Relaxed point defects in As2Se2S (C2/m)

Each is one defect in a periodic cell, named by the atoms that it adds and removes. Nearby atoms may have rearranged, and its site needn't be the most stable one. Unless it was free, the lattice is the bulk crystal's, which may come from another functional.

Ge in place of one As atom (As19GeS10Se20, charge -1), loosely relaxed in r2SCAN+rVV10:
50
Lattice="-0.9643 0 9.4058 6.8652 -9.181 0.0004 6.8652 9.181 0.0004" pbc="T T T"
S 4.853 -5.453 0.397
S 4.774 -1.804 0.448
S 11.801 0.002 0.392
S 4.774 1.814 0.446
S 4.851 5.46 0.399
As 9.58 -3.681 1.192
As 9.672 0 1.226
As 9.58 3.688 1.189
As 2.628 -1.792 1.34
As 2.625 1.798 1.334
Se 6.848 -7.251 2.578
Se 6.905 -3.592 2.583
Se 6.974 0.001 2.586
Se 6.912 3.599 2.586
Se 6.844 7.258 2.581
Se 3.286 -3.667 3.13
Se 10.248 -1.845 3.124
Se 3.239 0.005 3.118
Se 10.249 1.85 3.125
Se 3.279 3.667 3.127
As 7.813 -5.48 3.906
As 7.951 -1.819 3.938
As 7.952 1.82 3.937
As 7.819 5.492 3.904
Ge 0.842 0.001 4.052
As 4.899 -5.475 5.446
As 4.827 -1.815 5.438
As 11.882 0.003 5.436
As 4.829 1.82 5.441
As 4.901 5.481 5.447
Se 9.489 -3.666 6.276
Se 2.543 -1.829 6.275
Se 9.549 0.003 6.291
Se 2.544 1.837 6.276
Se 9.487 3.671 6.277
Se 5.923 -7.302 6.78
Se 5.857 -3.619 6.776
Se 5.815 0.002 6.797
Se 5.857 3.625 6.779
Se 5.924 7.308 6.782
As 10.134 -1.842 8.146
As 10.135 1.847 8.149
As 3.164 -3.632 8.192
As 3.13 0.003 8.244
As 3.165 3.633 8.193
S 7.906 -5.459 8.982
S 8.002 -1.805 8.974
S 0.992 0.001 9.048
S 8.003 1.81 8.975
S 7.905 5.461 8.983

Ge in place of one As atom (As19GeS10Se20, charge +1), loosely relaxed in r2SCAN+rVV10:
50
Lattice="-0.9643 0 9.4058 6.8652 -9.181 0.0004 6.8652 9.181 0.0004" pbc="T T T"
S 4.909 -1.714 0.276
S 4.907 1.714 0.277
S 4.853 -5.5 0.405
S 11.683 -0.001 0.416
S 4.851 5.499 0.406
As 9.579 -3.654 1.22
As 2.748 -1.81 1.194
As 9.558 0.001 1.241
As 2.748 1.807 1.197
As 9.582 3.653 1.223
Se 6.948 -7.349 2.498
Se 6.948 7.345 2.499
Se 6.898 -3.675 2.601
Se 6.894 -0.001 2.629
Se 6.901 3.673 2.599
Se 10.183 -1.842 3.108
Se 3.348 -0.001 3.145
Se 10.184 1.838 3.107
Se 3.362 -3.67 3.158
Se 3.36 3.666 3.156
As 7.912 -5.543 3.902
As 7.891 -1.847 3.946
As 1.03 -0.001 3.865
As 7.89 1.844 3.945
As 7.914 5.54 3.902
As 4.875 -5.544 5.422
As 4.827 -1.873 5.399
As 4.824 1.872 5.397
As 4.874 5.542 5.42
As 11.745 -0.001 5.453
Se 9.453 -3.677 6.289
Se 2.585 -1.772 6.348
Se 9.451 -0.002 6.315
Se 9.454 3.675 6.291
Se 2.583 1.769 6.35
Se 5.862 -3.687 6.72
Se 5.862 3.684 6.718
Se 5.84 -7.359 6.812
Se 5.84 7.356 6.809
Se 5.596 0.001 6.893
Ge 3.208 0 8.15
As 3.232 -3.71 8.158
As 10.071 -1.829 8.17
As 10.071 1.827 8.171
As 3.231 3.707 8.158
S 7.967 -5.549 8.988
S 7.929 -1.866 9.006
S 1.066 -0.004 9.037
S 7.929 1.862 9.007
S 7.967 5.544 8.988

Ge in place of one As atom (As19GeS10Se20, atomic moments summing to 0.7 μB), relaxed in r2SCAN+rVV10:
50
Lattice="-0.9643 0 9.4058 6.8652 -9.181 0.0004 6.8652 9.181 0.0004" pbc="T T T"
S 4.871 -1.787 0.341
S 4.866 1.788 0.337
S 4.84 -5.497 0.409
S 11.687 -0.01 0.416
S 4.832 5.485 0.408
As 9.567 -3.684 1.248
As 2.721 -1.795 1.205
As 9.552 -0.003 1.229
As 2.712 1.801 1.201
As 9.571 3.681 1.244
Se 6.936 -7.356 2.588
Se 6.907 -3.682 2.632
Se 6.899 -0.003 2.619
Se 6.911 3.671 2.622
Se 6.938 7.342 2.589
Se 10.184 -1.844 3.116
Se 3.356 -0.005 3.13
Se 10.187 1.827 3.118
Se 3.354 3.682 3.138
Se 3.358 -3.694 3.151
As 7.933 -5.534 3.946
As 1.058 -0.006 3.928
As 7.895 1.832 3.95
As 7.933 5.521 3.945
As 7.894 -1.84 3.953
As 4.852 -5.53 5.438
As 4.836 -1.858 5.442
As 4.852 5.514 5.446
As 11.732 -0.006 5.458
As 4.841 1.847 5.45
Se 9.432 -3.666 6.283
Se 2.565 -1.827 6.293
Se 9.441 -0.005 6.3
Se 2.564 1.812 6.288
Se 9.437 3.656 6.292
Se 5.846 -7.356 6.793
Se 5.848 -3.689 6.76
Se 5.746 -0.006 6.839
Se 5.848 3.677 6.774
Se 5.842 7.342 6.797
Ge 3.197 -0.005 8.143
As 3.211 -3.685 8.181
As 10.053 -1.838 8.178
As 10.059 1.831 8.172
As 3.206 3.668 8.177
S 7.933 -5.544 8.999
S 7.918 -1.85 9.004
S 7.925 1.842 9.004
S 7.94 5.521 9
S 1.021 -0.012 9.064

One interstitial H atom (As20HS10Se20, charge +1), loosely relaxed in r2SCAN+rVV10:
51
Lattice="-0.9643 0 9.4058 6.8652 -9.181 0.0004 6.8652 9.181 0.0004" pbc="T T T"
S 4.81 -5.533 0.392
S 4.813 -1.807 0.412
S 11.705 0.017 0.397
S 4.858 1.833 0.421
S 4.85 5.536 0.4
As 9.563 -3.65 1.201
As 9.52 3.594 1.152
As 9.577 -0.022 1.262
As 2.767 1.919 1.331
As 2.782 -2.011 1.394
Se 6.922 -7.345 2.644
Se 6.913 -3.671 2.59
Se 6.911 -0.009 2.603
Se 6.876 3.672 2.616
Se 6.892 7.342 2.67
Se 3.313 -3.679 3.115
Se 10.192 -1.835 3.126
Se 10.172 1.85 3.12
Se 3.331 3.676 3.122
Se 3.331 -0.003 3.152
As 7.887 -1.841 3.944
As 7.881 1.83 3.946
As 7.878 -5.496 3.954
As 1.048 0.002 4
As 7.824 5.491 3.974
As 4.868 -5.455 5.44
As 11.687 -0.014 5.419
As 4.909 -1.819 5.474
As 4.938 1.839 5.478
As 4.903 5.506 5.483
Se 9.465 -3.682 6.286
Se 2.612 -1.832 6.273
Se 9.415 -0.005 6.279
Se 2.642 1.861 6.26
Se 9.436 3.707 6.252
Se 5.794 -7.318 6.735
Se 5.864 -3.665 6.819
Se 5.88 0.001 6.843
Se 5.894 3.682 6.829
Se 5.848 7.365 6.791
H 0.731 1.045 8.043
As 3.173 -3.707 8.142
As 10.071 -1.84 8.167
As 3.239 0.002 8.162
As 10.061 1.803 8.165
As 3.231 3.69 8.182
S 1.01 0.014 8.895
S 7.958 -5.495 9.014
S 7.929 -1.841 9.005
S 7.908 1.823 8.988
S 7.922 5.491 9.01

One interstitial H atom (As20HS10Se20, charge -1), loosely relaxed in r2SCAN+rVV10:
51
Lattice="-0.9643 0 9.4058 6.8652 -9.181 0.0004 6.8652 9.181 0.0004" pbc="T T T"
S 4.863 -5.495 0.269
S 4.862 -1.845 0.27
S 4.86 5.512 0.283
S 11.749 0.098 0.366
S 4.882 1.742 0.366
As 9.644 -3.667 1.245
As 2.747 -1.872 1.23
As 9.625 0.03 1.19
As 2.759 1.813 1.189
As 9.612 3.714 1.227
Se 7.029 3.665 2.518
Se 7.025 7.354 2.518
Se 7.007 -7.301 2.644
Se 7.048 -3.672 2.64
Se 7.007 -0.041 2.642
Se 3.514 -3.672 2.964
Se 10.34 -1.832 3.122
Se 3.477 3.669 3.122
Se 3.388 -0.04 3.173
Se 10.256 1.878 3.172
As 1.098 -0.012 3.938
As 7.967 1.85 3.939
As 8.011 5.511 3.866
As 8.057 -5.495 3.986
As 8.055 -1.847 3.985
H 6.117 5.511 4.405
As 4.75 5.508 5.201
As 4.694 -5.503 5.405
As 4.691 -1.84 5.405
As 11.616 -0.007 5.361
As 4.752 1.843 5.358
Se 9.333 -0.013 6.216
Se 2.469 1.853 6.214
Se 2.412 -1.822 6.257
Se 9.28 3.66 6.254
Se 8.939 -3.672 6.534
Se 5.728 3.717 6.632
Se 5.724 7.3 6.635
Se 5.732 -7.334 6.724
Se 5.734 -0.009 6.724
Se 5.6 -3.67 6.819
As 9.941 -1.939 8.013
As 3.076 3.778 8.016
As 3.084 -3.672 8.055
As 3.203 0.031 8.226
As 10.069 1.807 8.229
S 1.045 0.05 9.035
S 7.909 1.784 9.033
S 7.894 -5.557 9.122
S 7.894 -1.788 9.124
S 7.827 5.507 9.067

One interstitial H atom (As20HS10Se20, atomic moments summing to 0.6 μB), loosely relaxed in r2SCAN+rVV10:
51
Lattice="-0.9643 0 9.4058 6.8652 -9.181 0.0004 6.8652 9.181 0.0004" pbc="T T T"
S 4.911 -5.49 0.4
S 4.795 -1.804 0.39
S 11.763 -0.064 0.436
S 4.777 1.842 0.409
S 4.809 5.474 0.446
As 9.527 -3.642 1.223
As 9.63 -0.024 1.237
As 9.637 3.58 1.192
As 2.715 -1.999 1.316
As 2.674 1.92 1.283
Se 6.862 -3.645 2.611
Se 6.93 0.014 2.59
Se 6.965 3.645 2.626
Se 6.873 -7.357 2.66
Se 6.929 7.282 2.694
Se 3.396 -3.636 3.144
Se 10.165 -1.863 3.127
Se 3.308 0.015 3.117
Se 3.249 3.676 3.095
Se 10.244 1.81 3.157
As 7.865 -1.827 3.941
As 7.817 -5.507 3.966
As 1.059 -0.018 3.993
As 7.938 1.816 3.954
As 7.936 5.469 3.998
As 4.746 -5.238 5.293
As 4.862 -1.767 5.46
As 11.866 -0.039 5.504
As 4.889 1.861 5.473
As 4.924 5.501 5.519
Se 2.581 1.87 6.244
Se 9.472 -3.661 6.276
Se 2.565 -1.836 6.273
Se 9.536 -0.002 6.317
Se 9.449 3.672 6.313
Se 5.917 -7.36 6.701
Se 5.826 -3.592 6.748
Se 5.832 0.058 6.837
Se 5.851 3.656 6.865
Se 5.908 7.278 6.881
H 0.366 0.848 7.932
As 3.145 0.029 8.123
As 10.191 1.845 8.111
As 3.232 -3.661 8.197
As 10.111 -1.812 8.195
As 3.173 3.705 8.195
S 0.953 -0.022 8.905
S 7.889 -5.489 8.992
S 7.955 -1.795 8.984
S 8.035 1.845 8.986
S 7.958 5.456 9.042

One interstitial Zn atom (As20S10Se20Zn, charge +2), loosely relaxed in r2SCAN+rVV10:
51
Lattice="-0.9643 0 9.4058 6.8652 -9.181 0.0004 6.8652 9.181 0.0004" pbc="T T T"
S 4.983 -1.83 0.3
S 4.863 -5.488 0.415
S 4.849 1.816 0.418
S 11.682 0.035 0.488
S 4.809 5.475 0.482
As 9.471 -3.769 1.111
As 2.827 -1.836 1.13
As 9.478 0.099 1.109
As 2.762 1.804 1.323
As 9.639 3.706 1.32
Zn 11.8 -1.837 1.808
Se 6.771 -3.687 2.477
Se 6.772 0.02 2.469
Se 6.878 -7.36 2.619
Se 6.889 3.688 2.601
Se 7.186 7.343 2.619
Se 10.094 1.79 3.125
Se 3.226 3.719 3.113
Se 3.366 -3.741 3.22
Se 3.359 0.072 3.216
Se 10.024 -1.844 3.454
As 7.585 -1.83 3.818
As 7.78 -5.463 3.886
As 7.779 1.792 3.88
As 1.082 0.096 4.023
As 7.95 5.411 4.014
As 4.876 -5.519 5.428
As 4.864 -1.833 5.439
As 11.719 -0.004 5.409
As 4.876 1.851 5.435
As 4.858 5.511 5.416
Se 9.421 -3.686 6.312
Se 2.587 -1.838 6.276
Se 9.426 0.018 6.312
Se 2.537 1.869 6.308
Se 9.409 3.641 6.318
Se 5.846 7.346 6.721
Se 5.828 -7.352 6.789
Se 5.849 -3.696 6.765
Se 5.845 0.029 6.772
Se 5.825 3.681 6.799
As 9.97 -1.834 8.032
As 10.036 1.926 8.063
As 3.151 3.589 8.055
As 3.254 -3.656 8.171
As 3.254 -0.014 8.182
S 7.879 -1.831 8.89
S 7.905 -5.488 8.996
S 1.1 -0.081 9.046
S 7.919 1.821 9.001
S 7.971 5.577 9.045

One interstitial Zn atom (As20S10Se20Zn), loosely relaxed in r2SCAN+rVV10:
51
Lattice="-0.9643 0 9.4058 6.8652 -9.181 0.0004 6.8652 9.181 0.0004" pbc="T T T"
S 4.916 1.788 0.325
S 4.987 5.611 0.274
S 4.803 -5.452 0.439
S 4.71 -1.888 0.403
S 11.766 0.094 0.489
Zn 6.899 -1.755 0.848
As 2.731 1.779 1.033
As 9.729 -3.521 1.125
As 9.434 3.687 1.06
As 9.667 0.138 1.371
As 2.341 -1.907 1.609
Se 6.767 3.632 2.223
Se 7.023 -7.161 2.642
Se 6.897 7.563 2.571
Se 6.869 -0.224 2.705
Se 7.011 -3.654 2.844
Se 3.159 -3.744 3.146
Se 10.292 -1.762 3.125
Se 3.274 -0.07 3.146
Se 10.159 1.938 3.118
Se 3.52 3.645 3.367
As 0.956 0.085 3.946
As 7.91 2.386 3.958
As 7.834 4.864 4.025
As 8.023 -5.507 4.096
As 8.018 -1.777 4.085
As 4.588 5.206 5.058
As 4.839 1.645 5.356
As 4.772 -1.903 5.495
As 11.825 0.081 5.514
As 4.933 -5.48 5.562
Se 9.431 -3.67 6.315
Se 2.458 -1.875 6.332
Se 9.531 0.101 6.253
Se 2.594 1.78 6.292
Se 9.526 3.654 6.379
Se 5.82 3.563 6.478
Se 5.804 -0.119 6.825
Se 5.927 -7.272 6.88
Se 5.826 -3.623 6.899
Se 5.745 7.441 6.933
As 10.372 -1.807 7.965
As 3.146 -0.09 8.1
As 3.328 3.583 8.128
As 3.169 -3.67 8.237
As 10.169 1.867 8.241
S 8.071 -5.528 8.926
S 7.964 1.856 8.932
S 1.02 0.127 9.035
S 7.835 5.453 8.98
S 7.864 -1.976 9.089

One interstitial Zn atom (As20S10Se20Zn, charge +1, atomic moments summing to 0.6 μB), loosely relaxed in r2SCAN+rVV10:
51
Lattice="-0.9643 0 9.4058 6.8652 -9.181 0.0004 6.8652 9.181 0.0004" pbc="T T T"
S 4.859 -5.482 0.43
S 4.821 -1.833 0.415
S 4.854 1.814 0.432
S 11.737 0.038 0.494
S 4.869 5.468 0.497
As 9.534 -3.754 1.113
As 9.536 0.082 1.109
As 2.648 -1.832 1.25
As 2.744 1.823 1.288
As 9.615 3.689 1.289
Zn 11.946 -1.837 1.78
Se 6.79 -3.615 2.447
Se 6.794 -0.052 2.447
Se 6.842 -7.233 2.455
Se 6.852 3.561 2.46
Se 7.117 7.345 2.968
Se 10.072 1.795 3.128
Se 3.196 3.711 3.125
Se 3.274 -3.744 3.166
Se 3.27 0.078 3.164
Se 10.08 -1.841 3.403
As 7.723 -5.435 3.809
As 7.643 -1.834 3.819
As 7.735 1.764 3.814
As 0.98 0.363 3.98
As 7.854 5.144 3.987
As 11.764 0.011 5.404
As 4.901 5.495 5.409
As 4.892 -5.502 5.46
As 4.86 -1.834 5.456
As 4.897 1.832 5.468
Se 9.483 -3.691 6.309
Se 2.572 -1.834 6.296
Se 9.481 0.021 6.305
Se 2.571 1.877 6.343
Se 9.435 3.633 6.345
Se 5.884 7.346 6.705
Se 5.868 -7.329 6.789
Se 5.852 -3.666 6.784
Se 5.852 -0.004 6.791
Se 5.868 3.66 6.799
As 10.011 -1.834 7.989
As 10.098 1.953 8.09
As 3.226 3.558 8.092
As 3.192 -3.622 8.215
As 3.188 -0.047 8.213
S 7.934 -1.835 8.87
S 7.956 -5.463 8.982
S 1.051 -0.023 9.026
S 7.962 1.793 8.984
S 7.921 5.527 9.029

One interstitial Al atom (AlAs20S10Se20, charge +3), loosely relaxed in r2SCAN+rVV10:
51
Lattice="-0.9643 0 9.4058 6.8652 -9.181 0.0004 6.8652 9.181 0.0004" pbc="T T T"
Al 6.864 -3.663 -0.001
S 5.116 -5.372 0.205
S 5.113 -1.946 0.215
S 4.796 1.859 0.344
S 4.803 5.493 0.343
S 11.668 -0.057 0.35
As 2.861 -1.922 1.215
As 9.728 3.752 1.244
As 9.566 0.127 1.31
As 2.702 1.676 1.303
As 9.634 -3.697 1.425
Se 7.151 3.7 2.38
Se 7.137 7.307 2.394
Se 6.94 -7.443 2.577
Se 6.947 -3.677 2.604
Se 6.954 0.085 2.572
Se 3.439 -3.679 3.147
Se 3.406 0.006 3.113
Se 10.278 1.821 3.127
Se 10.208 -1.791 3.19
Se 3.34 3.605 3.17
As 7.924 -5.622 3.918
As 7.929 -1.739 3.924
As 1.079 -0.078 3.895
As 7.949 1.904 3.888
As 7.991 5.505 3.865
As 4.837 -5.623 5.487
As 4.834 -1.737 5.478
As 11.682 -0.077 5.51
As 4.816 1.902 5.519
As 4.772 5.504 5.543
Se 2.557 -1.789 6.212
Se 9.421 3.606 6.238
Se 9.322 -3.679 6.255
Se 9.356 0.005 6.29
Se 2.485 1.824 6.276
Se 5.823 -7.443 6.827
Se 5.813 -3.676 6.8
Se 5.81 0.084 6.834
Se 5.614 3.699 7.024
Se 5.631 7.308 7.008
As 3.13 -3.699 7.982
As 3.195 0.129 8.09
As 10.059 1.674 8.101
As 9.906 -1.925 8.186
As 3.034 3.751 8.165
S 1.095 -0.058 9.052
S 7.965 1.856 9.061
S 7.96 5.494 9.064
S 7.645 -5.375 9.195
S 7.655 -1.949 9.189

One interstitial Al atom (AlAs20S10Se20, charge +1), loosely relaxed in r2SCAN+rVV10:
51
Lattice="-0.9643 0 9.4058 6.8652 -9.181 0.0004 6.8652 9.181 0.0004" pbc="T T T"
S 4.911 -5.474 0.391
S 4.826 -1.793 0.439
S 4.788 1.819 0.44
S 11.748 -0.092 0.509
S 4.802 5.399 0.644
As 9.493 0.025 1.045
As 2.648 -1.814 1.242
As 2.653 1.756 1.243
As 9.392 -3.837 1.311
As 9.677 3.711 1.306
Al 11.883 -1.921 1.8
Se 6.71 -7.346 2.279
Se 6.737 -3.507 2.404
Se 6.826 0.083 2.394
Se 6.908 3.567 2.445
Se 7.081 7.301 2.87
Se 3.312 -3.666 3.143
Se 10.138 1.81 3.145
Se 3.143 3.605 3.086
Se 3.209 0.117 3.157
Se 10.113 -1.899 3.392
As 7.49 -1.829 3.752
As 7.809 1.785 3.845
As 7.756 -5.957 3.931
As 7.819 5.271 3.917
As 1.003 0.734 4.092
As 4.915 -5.475 5.373
As 4.899 -1.784 5.44
As 11.8 -0.011 5.36
As 4.968 1.862 5.548
As 4.918 5.476 5.463
Se 9.44 -3.708 6.255
Se 2.6 -1.815 6.266
Se 9.522 0.017 6.262
Se 9.483 3.659 6.342
Se 2.65 1.902 6.417
Se 5.884 -7.304 6.726
Se 5.9 -3.649 6.713
Se 5.882 7.331 6.738
Se 5.911 0.007 6.843
Se 5.894 3.688 6.907
As 9.925 -1.849 7.899
As 10.145 2.017 8.073
As 3.226 -3.574 8.182
As 3.227 -0.043 8.224
As 3.18 3.574 8.158
S 7.898 -1.778 8.861
S 7.91 -5.438 8.994
S 1.053 -0.033 8.955
S 8.027 1.793 8.983
S 7.975 5.497 9.017

One interstitial Al atom (AlAs20S10Se20, charge +2, atomic moments summing to 0.6 μB), loosely relaxed in r2SCAN+rVV10:
51
Lattice="-0.9643 0 9.4058 6.8652 -9.181 0.0004 6.8652 9.181 0.0004" pbc="T T T"
S 4.853 -5.471 0.429
S 4.782 -1.823 0.409
S 4.823 1.797 0.425
S 11.759 -0.015 0.554
S 4.885 5.471 0.585
As 9.5 0.058 1.048
As 9.516 -3.817 1.156
As 2.607 -1.843 1.201
As 2.71 1.779 1.282
As 9.618 3.69 1.329
Al 11.872 -1.856 1.805
Se 6.809 -7.213 2.446
Se 6.774 -3.588 2.404
Se 6.794 -0.054 2.405
Se 6.844 3.523 2.462
Se 7.059 7.332 2.939
Se 10.069 1.806 3.122
Se 3.154 3.691 3.106
Se 3.248 -3.717 3.16
Se 3.228 0.071 3.155
Se 10.142 -1.851 3.462
As 7.684 -5.424 3.818
As 7.6 -1.829 3.802
As 7.749 1.738 3.835
As 0.974 0.445 4.003
As 7.812 5.159 3.954
As 11.832 0.016 5.422
As 4.926 -5.484 5.456
As 4.891 -1.822 5.467
As 4.942 1.828 5.484
As 4.953 5.485 5.451
Se 9.491 -3.703 6.271
Se 2.586 -1.833 6.26
Se 9.523 0.042 6.262
Se 2.598 1.909 6.33
Se 9.458 3.622 6.341
Se 5.924 7.342 6.744
Se 5.904 -7.29 6.8
Se 5.881 -3.657 6.791
Se 5.878 0.001 6.821
Se 5.899 3.635 6.845
As 9.971 -1.829 7.876
As 10.125 2.002 8.084
As 3.234 3.525 8.092
As 3.182 -3.609 8.193
As 3.184 -0.059 8.186
S 7.938 -1.801 8.817
S 7.969 -5.439 8.976
S 1.038 -0.022 8.985
S 7.994 1.77 8.97
S 7.917 5.521 8.999

One interstitial Na atom (As20NaS10Se20, charge +1), loosely relaxed in r2SCAN+rVV10:
51
Lattice="-0.9643 0 9.4058 6.8652 -9.181 0.0004 6.8652 9.181 0.0004" pbc="T T T"
Na 6.874 -3.59 0.03
S 11.749 0.043 0.423
S 4.826 1.862 0.428
S 4.856 -5.53 0.461
S 4.826 -1.707 0.468
S 4.912 5.519 0.456
As 9.585 0.031 1.23
As 2.663 1.867 1.225
As 2.701 -1.772 1.293
As 9.587 3.696 1.265
As 9.752 -3.656 1.421
Se 6.954 0.01 2.634
Se 6.917 3.691 2.605
Se 6.899 7.374 2.621
Se 6.917 -7.278 2.671
Se 6.936 -3.631 2.902
Se 3.328 -3.626 3.146
Se 10.286 -1.804 3.167
Se 3.273 0.026 3.157
Se 10.177 1.883 3.193
Se 3.399 3.691 3.159
As 0.983 0.029 3.98
As 7.88 1.869 3.973
As 7.886 5.532 3.952
As 7.994 -5.537 4.071
As 8.005 -1.733 4.053
As 4.817 -5.531 5.384
As 4.815 -1.73 5.41
As 11.808 0.031 5.479
As 4.935 1.87 5.499
As 4.922 5.534 5.52
Se 9.477 -3.629 6.314
Se 2.532 -1.803 6.3
Se 9.525 0.031 6.313
Se 2.634 1.878 6.278
Se 9.414 3.697 6.304
Se 5.877 -3.627 6.563
Se 5.88 -7.276 6.786
Se 5.862 0.01 6.838
Se 5.899 7.38 6.848
Se 5.888 3.691 6.874
As 3.05 -3.65 8.03
As 10.106 -1.777 8.179
As 3.215 3.693 8.19
As 3.227 0.035 8.254
As 10.143 1.864 8.252
S 7.948 -5.521 9.013
S 7.98 -1.715 9.015
S 1.061 0.047 9.041
S 7.981 1.856 9.042
S 7.896 5.514 9.001

One interstitial Na atom (As20NaS10Se20, charge -1), loosely relaxed in r2SCAN+rVV10:
51
Lattice="-0.9643 0 9.4058 6.8652 -9.181 0.0004 6.8652 9.181 0.0004" pbc="T T T"
S 4.866 -1.837 0.328
S 4.822 -5.587 0.442
S 11.71 0.153 0.36
S 4.829 1.921 0.444
S 4.849 5.364 0.351
As 9.531 -3.783 1.145
As 9.531 0.131 1.161
As 2.643 1.868 1.188
As 9.503 3.66 1.186
As 2.898 -1.831 1.465
Se 6.914 -7.42 2.701
Se 6.846 -3.656 2.75
Se 6.906 3.751 2.707
Se 7.121 7.345 2.73
Se 6.838 -0.015 2.756
Se 3.472 -3.704 3.131
Se 3.468 0.032 3.137
Se 10.1 1.8 3.21
Se 3.241 3.705 3.214
Se 10.665 -1.833 3.371
As 7.824 -5.506 4.018
As 1.189 0.032 4.047
As 7.818 1.837 4.02
As 8.06 5.477 4.045
As 7.617 -1.837 4.27
As 11.327 -0.135 5.024
As 4.468 5.649 5.013
As 5.312 -1.84 5.268
As 4.823 -5.521 5.578
As 4.822 1.843 5.58
Se 9.17 -3.708 6.199
Se 9.158 0.03 6.208
Se 2.491 1.777 6.215
Se 9.357 3.731 6.21
Se 5.62 7.349 6.37
Se 2.158 -1.834 6.511
Se 5.751 -3.644 6.863
Se 5.748 -0.037 6.863
Se 5.643 -7.217 7.123
Se 5.65 3.541 7.119
As 9.7 -1.841 7.743
As 3.026 -3.556 8.019
As 3.026 -0.111 8.02
As 10.285 1.915 8.278
As 3.43 3.594 8.274
S 7.787 -1.852 8.888
S 0.966 0.136 9.099
S 7.827 5.375 9.093
S 7.736 -5.427 9.25
Na 5.797 7.352 9.225
S 7.733 1.755 9.25

One interstitial Na atom (As20NaS10Se20, atomic moments summing to 0.7 μB), relaxed in r2SCAN+rVV10:
51
Lattice="-0.9643 0 9.4058 6.8652 -9.181 0.0004 6.8652 9.181 0.0004" pbc="T T T"
S 4.884 5.351 0.349
S 4.823 -5.577 0.415
S 4.818 -1.834 0.412
S 11.747 0.159 0.357
S 4.825 1.905 0.413
As 2.629 1.888 1.131
As 9.494 3.633 1.134
As 9.579 -3.797 1.16
As 9.582 0.139 1.174
As 2.893 -1.832 1.529
Se 6.892 -7.386 2.688
Se 6.865 -3.638 2.677
Se 6.859 -0.03 2.682
Se 6.889 3.714 2.683
Se 6.957 7.345 2.81
Se 3.388 -3.667 3.162
Se 3.391 -0.007 3.168
Se 10.099 1.815 3.211
Se 3.238 3.694 3.213
Se 10.461 -1.827 3.463
As 7.819 -5.504 3.999
As 7.813 1.837 3.999
As 1.104 0.044 4.062
As 7.965 5.466 4.059
As 7.546 -1.836 4.199
As 11.32 -0.128 5.085
As 4.45 5.652 5.062
As 5.201 -1.839 5.377
As 4.897 -5.505 5.575
As 4.898 1.832 5.577
Se 9.168 -3.71 6.239
Se 9.163 0.039 6.247
Se 2.56 1.762 6.19
Se 9.426 3.745 6.194
Se 2.279 -1.837 6.442
Se 5.625 7.349 6.406
Se 5.804 -3.63 6.892
Se 5.802 -0.047 6.891
Se 5.679 -7.237 7.075
Se 5.685 3.555 7.083
As 9.705 -1.838 7.774
As 3.024 -3.592 8.026
As 3.021 -0.075 8.025
As 3.46 3.603 8.246
As 10.313 1.903 8.252
S 7.803 -1.849 8.925
S 0.958 0.206 8.989
S 7.825 5.306 8.991
S 7.784 -5.419 9.228
S 7.787 1.744 9.228
Na 5.874 7.341 9.291

One interstitial Li atom (As20LiS10Se20, charge +1), loosely relaxed in r2SCAN+rVV10:
51
Lattice="-0.9643 0 9.4058 6.8652 -9.181 0.0004 6.8652 9.181 0.0004" pbc="T T T"
Li 6.88 -3.736 0
S 4.885 -5.546 0.384
S 4.877 -1.811 0.387
S 11.691 -0.004 0.387
S 4.822 1.826 0.386
S 4.861 5.501 0.402
As 2.745 -1.842 1.247
As 9.546 0.025 1.207
As 2.681 1.796 1.217
As 9.618 3.672 1.257
As 9.684 -3.677 1.366
Se 6.921 -7.355 2.615
Se 6.92 0.002 2.608
Se 6.938 3.677 2.565
Se 6.933 7.33 2.572
Se 6.89 -3.681 2.741
Se 3.337 -3.676 3.129
Se 10.217 -1.826 3.142
Se 3.324 -0.012 3.139
Se 10.19 1.835 3.138
Se 3.35 3.651 3.138
As 1.024 -0.026 3.944
As 7.89 1.854 3.94
As 7.894 5.502 3.927
As 7.927 -5.56 3.989
As 7.927 -1.794 3.978
As 4.825 -5.563 5.421
As 4.83 -1.798 5.431
As 11.737 -0.027 5.464
As 4.876 1.851 5.466
As 4.868 5.501 5.481
Se 9.422 -3.676 6.278
Se 2.543 -1.826 6.263
Se 9.435 -0.015 6.264
Se 2.573 1.835 6.262
Se 9.405 3.651 6.269
Se 5.868 -3.683 6.666
Se 5.845 -7.355 6.785
Se 5.849 -0.001 6.793
Se 5.829 3.676 6.838
Se 5.833 7.33 6.832
As 3.082 -3.681 8.049
As 3.146 3.67 8.148
As 10.019 -1.842 8.154
As 3.218 0.022 8.188
As 10.082 1.796 8.182
S 7.878 -5.55 9.017
S 7.887 -1.803 9.01
S 1.074 -0.008 9.016
S 7.941 1.828 9.016
S 7.9 5.501 9.005

One interstitial Li atom (As20LiS10Se20, charge -1), relaxed in r2SCAN+rVV10:
51
Lattice="-0.9643 0 9.4058 6.8652 -9.181 0.0004 6.8652 9.181 0.0004" pbc="T T T"
S 4.672 -1.784 0.197
S 4.853 -5.477 0.292
S 4.95 5.457 0.269
S 11.825 0.131 0.4
S 4.812 1.693 0.36
Li 6.881 -1.766 0.905
As 2.671 1.83 1.118
As 9.695 0.008 1.173
As 9.726 -3.648 1.286
As 9.63 3.812 1.335
As 2.62 -1.942 1.457
Se 6.998 -7.302 2.745
Se 7.118 -3.63 2.72
Se 6.999 3.625 2.737
Se 6.941 7.309 2.696
Se 3.583 -3.634 2.91
Se 7.036 -0.046 2.852
Se 10.442 -1.853 3.117
Se 3.544 3.622 3.082
Se 3.351 -0.069 3.168
Se 10.382 1.889 3.299
As 8.205 -5.571 4.036
As 1.099 0.002 4.043
As 8.184 -1.864 4.061
As 8.116 1.892 4.121
As 7.583 5.492 4.241
As 5.245 5.443 5.196
As 11.645 0.077 5.295
As 4.666 -5.468 5.401
As 4.613 -1.848 5.444
As 4.788 1.821 5.367
Se 2.46 1.903 6.102
Se 9.432 -0.05 6.214
Se 2.309 -1.848 6.284
Se 9.255 3.633 6.262
Se 9.191 -3.659 6.461
Se 5.797 -7.269 6.631
Se 5.688 -0.039 6.742
Se 5.843 3.595 6.726
Se 5.767 7.281 6.737
Se 5.597 -3.624 6.839
As 10.178 -1.973 7.893
As 3.018 -3.683 8.09
As 3.137 3.793 8.053
As 3.03 0.047 8.173
As 10.104 1.822 8.274
S 0.913 0.149 8.978
S 7.962 1.701 9
S 7.922 -5.494 9.078
S 7.791 5.418 9.149
S 7.985 -1.774 9.167
